Relaxed structures: P63mc Ru7B3(0001) on Fm-3m Cu(111)

1 cell of Ru7B3(0001) on 9 of Cu(111), with [1-210] along [10-1]; the film is strained by +1.6% and +1.6% in the plane and −1.3% along its normal. The learned potential PET-MAD placed the film on the substrate, for up to three pairs of terminations. DFT then relaxed up to 6 Å on each side of the interface, with the rest of the substrate held and the rest of the film rigid, and the same atoms of each slab alone.

The interface (15 B, 54 Cu and 35 Ru atoms), relaxed in r2SCAN+rVV10:
104
Lattice="7.5718 0 0 -3.7859 6.5574 0 0 0 35.84" pbc="T T F"
Cu 1.262 0.724 6.794
Cu 3.786 0.724 6.794
Cu 6.31 0.724 6.794
Cu 0.001 2.909 6.794
Cu 2.524 2.909 6.794
Cu 5.048 2.909 6.794
Cu -1.261 5.095 6.794
Cu 1.262 5.095 6.794
Cu 3.786 5.095 6.794
Cu 0 1.452 8.822
Cu 2.524 1.452 8.822
Cu 5.048 1.452 8.822
Cu -1.262 3.638 8.822
Cu 1.262 3.638 8.822
Cu 3.786 3.638 8.822
Cu -2.524 5.824 8.822
Cu 0 5.824 8.822
Cu 2.524 5.824 8.822
Cu 0.005 0.002 10.854
Cu 2.529 0.002 10.854
Cu 5.053 0.002 10.854
Cu -1.257 2.188 10.854
Cu 1.267 2.188 10.854
Cu 3.791 2.188 10.854
Cu -2.519 4.374 10.854
Cu 0.005 4.374 10.854
Cu 2.529 4.374 10.854
Cu 1.272 0.727 12.905
Cu 3.794 0.738 12.88
Cu 6.314 0.727 12.907
Cu 0.008 2.918 12.907
Cu 2.547 2.924 12.937
Cu 5.042 2.922 12.935
Cu -1.262 5.095 12.88
Cu 1.278 5.096 12.882
Cu 3.793 5.082 12.937
Cu 0.003 1.46 14.925
Cu 0.003 5.831 14.867
Cu 2.554 1.472 14.952
Cu 5.024 1.471 14.953
Cu -1.283 3.663 14.953
Cu 1.289 3.663 14.954
Cu -2.518 5.802 14.952
Cu 2.523 5.802 14.954
Cu 3.79 3.645 15.212
Cu 1.299 2.207 16.917
Cu 6.279 2.208 16.921
Cu 0 4.415 16.91
Cu -1.224 6.539 16.909
Cu 1.228 6.541 16.91
Cu 3.789 6.52 16.917
Cu 3.788 2.157 17.348
Cu -2.495 4.39 17.348
Cu 2.495 4.392 17.349
Ru 1.407 0.648 18.974
Ru 6.181 0.646 18.973
Ru 0.012 3.074 18.973
Ru 0.011 5.826 19.189
Ru 2.356 4.473 19.95
Ru 3.795 1.982 19.951
Ru -2.339 4.471 19.951
B 1.686 2.422 20.067
B 5.908 2.422 20.066
B 3.796 6.078 20.066
Ru 2.347 0.105 21.244
Ru 5.241 0.109 21.244
Ru 0.008 4.156 21.244
Ru 0.011 1.455 21.25
Ru 2.38 2.83 22.127
Ru 5.204 2.826 22.125
Ru 3.794 5.272 22.127
B 3.793 1.157 22.447
B -1.625 4.883 22.447
B 1.643 4.886 22.445
Ru 1.428 0.633 23.566
Ru 6.154 0.639 23.568
Ru 0.01 3.099 23.568
Ru 0.009 5.827 23.614
Ru 3.783 2.018 24.399
Ru -2.369 4.449 24.4
Ru 2.39 4.463 24.402
B 1.641 2.396 24.763
B 5.946 2.405 24.764
B 3.788 6.13 24.763
Ru 2.344 0.104 25.884
Ru 5.238 0.111 25.885
Ru 0.004 1.456 25.935
Ru 0.009 4.157 25.884
Ru 2.362 2.82 26.745
Ru 5.22 2.818 26.744
Ru 3.793 5.292 26.745
B 3.789 1.154 27.009
B -1.621 4.885 27.008
B 1.635 4.892 27.009
Ru 0.005 5.832 28.183
Ru 1.488 0.602 28.282
Ru 6.095 0.603 28.284
Ru 0.007 3.171 28.285
Ru 3.794 2.007 28.864
Ru -2.36 4.463 28.864
Ru 2.374 4.464 28.864
B 1.736 2.458 29.064
B 5.851 2.458 29.065
B 3.793 6.02 29.065

The strained slab of P63mc Ru7B3(0001) alone (15 B and 35 Ru atoms), relaxed in r2SCAN+rVV10:
50
Lattice="7.5718 0 0 -3.7859 6.5574 0 0 0 24" pbc="T T F"
Ru 1.482 0.605 6.979
Ru 6.115 0.607 6.977
Ru 0.012 3.151 6.977
Ru 0.009 5.827 7.111
Ru 3.798 2.101 7.932
Ru -2.44 4.409 7.931
Ru 2.464 4.41 7.932
B 1.67 2.412 7.976
B 5.926 2.412 7.974
B 3.797 6.097 7.977
Ru 0.013 1.454 9.142
Ru 2.458 0.042 9.212
Ru 5.136 0.041 9.21
Ru 0.014 4.281 9.21
Ru 2.366 2.817 10.097
Ru 5.228 2.813 10.096
Ru 3.799 5.292 10.096
B 3.797 1.177 10.451
B -1.639 4.871 10.452
B 1.665 4.874 10.452
Ru 1.409 0.645 11.508
Ru 6.18 0.652 11.507
Ru 0.012 3.072 11.506
Ru 0.013 5.826 11.601
Ru 3.787 2.016 12.363
Ru -2.365 4.448 12.363
Ru 2.394 4.461 12.365
B 1.646 2.394 12.727
B 5.95 2.404 12.727
B 3.792 6.128 12.727
Ru 2.348 0.103 13.848
Ru 5.242 0.109 13.849
Ru 0.013 4.155 13.848
Ru 0.008 1.454 13.899
Ru 2.366 2.818 14.708
Ru 5.224 2.817 14.707
Ru 3.797 5.29 14.708
B 3.793 1.152 14.972
B -1.617 4.883 14.971
B 1.639 4.89 14.972
Ru 0.009 5.83 16.146
Ru 1.492 0.6 16.245
Ru 6.1 0.602 16.248
Ru 0.011 3.17 16.248
Ru 3.798 2.005 16.827
Ru -2.356 4.461 16.827
Ru 2.378 4.462 16.828
B 1.74 2.456 17.028
B 5.855 2.457 17.028
B 3.797 6.019 17.029

The interface (15 B, 54 Cu and 35 Ru atoms), relaxed in r2SCAN+rVV10:
104
Lattice="7.5718 0 0 -3.7859 6.5574 0 0 0 35.84" pbc="T T F"
Cu 1.262 0.724 6.814
Cu 3.786 0.724 6.814
Cu 6.31 0.724 6.814
Cu 0.001 2.909 6.814
Cu 2.524 2.909 6.814
Cu 5.048 2.909 6.814
Cu -1.261 5.095 6.814
Cu 1.262 5.095 6.814
Cu 3.786 5.095 6.814
Cu 0 1.452 8.841
Cu 2.524 1.452 8.841
Cu 5.048 1.452 8.841
Cu -1.262 3.638 8.841
Cu 1.262 3.638 8.841
Cu 3.786 3.638 8.841
Cu -2.524 5.824 8.841
Cu 0 5.824 8.841
Cu 2.524 5.824 8.841
Cu 0.005 0.002 10.874
Cu 2.529 0.002 10.874
Cu 5.053 0.002 10.874
Cu -1.257 2.188 10.874
Cu 1.267 2.188 10.874
Cu 3.791 2.188 10.874
Cu -2.519 4.374 10.874
Cu 0.005 4.374 10.874
Cu 2.529 4.374 10.874
Cu 1.269 0.741 12.915
Cu -0.004 2.912 12.897
Cu 2.539 2.912 12.898
Cu -1.249 5.099 12.917
Cu 1.268 5.115 12.896
Cu 3.784 5.098 12.916
Cu 3.808 0.741 12.959
Cu 6.301 0.741 12.958
Cu 5.054 2.899 12.96
Cu 1.262 3.652 14.88
Cu -2.523 5.837 14.917
Cu -0.02 1.49 14.966
Cu 2.548 1.489 14.968
Cu -1.252 3.618 14.973
Cu 3.778 3.618 14.969
Cu 0.034 5.845 14.971
Cu 2.494 5.843 14.967
Cu 5.05 1.464 15.282
Cu 2.573 0.041 16.902
Cu 7.525 0.04 16.9
Cu 1.262 2.26 16.93
Cu 5.044 4.327 16.902
Cu 0.054 4.352 16.938
Cu 2.47 4.351 16.93
Cu -1.23 2.218 17.459
Cu 3.753 2.215 17.462
Cu 1.264 6.53 17.463
B 3.418 0.526 18.917
B 6.677 0.535 18.919
Ru 1.261 0.862 18.935
B 5.042 3.353 18.918
Ru -1.172 5.058 18.936
Ru 3.678 5.056 18.935
Ru 5.042 1.473 19.921
Ru -0.264 2.779 19.882
Ru 2.777 2.782 19.881
Ru 1.254 5.415 19.884
Ru 2.701 0.119 21.003
Ru 7.388 0.12 21.001
Ru 5.042 4.177 21.004
B 1.257 1.797 21.078
B -0.36 4.59 21.075
B 2.868 4.591 21.078
Ru 1.254 3.662 22.228
Ru -1.055 2.323 22.285
Ru 3.565 2.326 22.284
Ru 1.257 6.33 22.285
Ru 1.256 0.937 23.152
Ru -1.096 5.017 23.155
Ru 3.612 5.021 23.153
B 3.41 0.532 23.437
B 6.673 0.533 23.439
B 5.041 3.358 23.435
Ru 5.042 1.475 24.575
Ru -0.141 2.85 24.599
Ru 2.651 2.855 24.599
Ru 1.253 5.274 24.597
Ru 2.67 0.103 25.416
Ru 7.413 0.106 25.417
Ru 5.04 4.213 25.415
B 1.258 1.736 25.81
B -0.415 4.622 25.803
B 2.92 4.624 25.808
Ru -1.211 2.234 26.898
Ru 3.723 2.235 26.896
Ru 1.249 3.663 26.863
Ru 1.257 6.503 26.898
Ru 1.256 0.916 27.755
Ru -1.117 5.028 27.754
Ru 3.633 5.031 27.752
B 3.312 0.472 28.382
B 6.772 0.475 28.387
B 5.041 3.47 28.384
Ru -0.047 2.906 29.009
Ru 2.564 2.904 29.007
Ru 1.259 5.158 29.01
Ru 5.037 1.471 29.073

The strained slab of P63mc Ru7B3(0001) alone (15 B and 35 Ru atoms), relaxed in r2SCAN+rVV10:
50
Lattice="7.5718 0 0 -3.7859 6.5574 0 0 0 24" pbc="T T F"
B 3.401 0.53 7.024
B 6.68 0.532 7.024
Ru 1.256 0.843 6.976
B 5.042 3.372 7.024
Ru -1.191 5.076 6.974
Ru 3.699 5.074 6.976
Ru -0.361 2.73 7.747
Ru 2.874 2.73 7.743
Ru 1.256 5.53 7.747
Ru 5.04 1.478 8.054
Ru 2.677 0.11 9.036
Ru 7.406 0.112 9.035
B 1.256 1.827 8.978
Ru 5.043 4.209 9.036
B -0.334 4.581 8.977
B 2.846 4.581 8.977
Ru -1.02 2.349 10.218
Ru 3.529 2.35 10.218
Ru 1.255 3.664 10.157
Ru 1.256 6.292 10.218
Ru 1.254 0.962 11.13
Ru -1.083 5.013 11.131
Ru 3.593 5.015 11.131
B 3.416 0.541 11.38
B 6.663 0.541 11.381
B 5.04 3.353 11.378
Ru 5.04 1.479 12.533
Ru -0.143 2.854 12.558
Ru 2.649 2.859 12.557
Ru 1.251 5.278 12.555
Ru 2.668 0.108 13.374
Ru 7.411 0.111 13.375
Ru 5.038 4.217 13.374
B 1.256 1.74 13.768
B -0.417 4.626 13.761
B 2.919 4.628 13.767
Ru 1.247 3.667 14.822
Ru -1.213 2.238 14.857
Ru 3.721 2.239 14.855
Ru 1.255 6.507 14.857
Ru 1.254 0.92 15.714
Ru -1.119 5.032 15.712
Ru 3.631 5.036 15.71
B 3.311 0.476 16.34
B 6.77 0.48 16.345
B 5.039 3.474 16.343
Ru 5.035 1.475 17.031
Ru -0.049 2.91 16.968
Ru 2.563 2.909 16.966
Ru 1.258 5.162 16.969
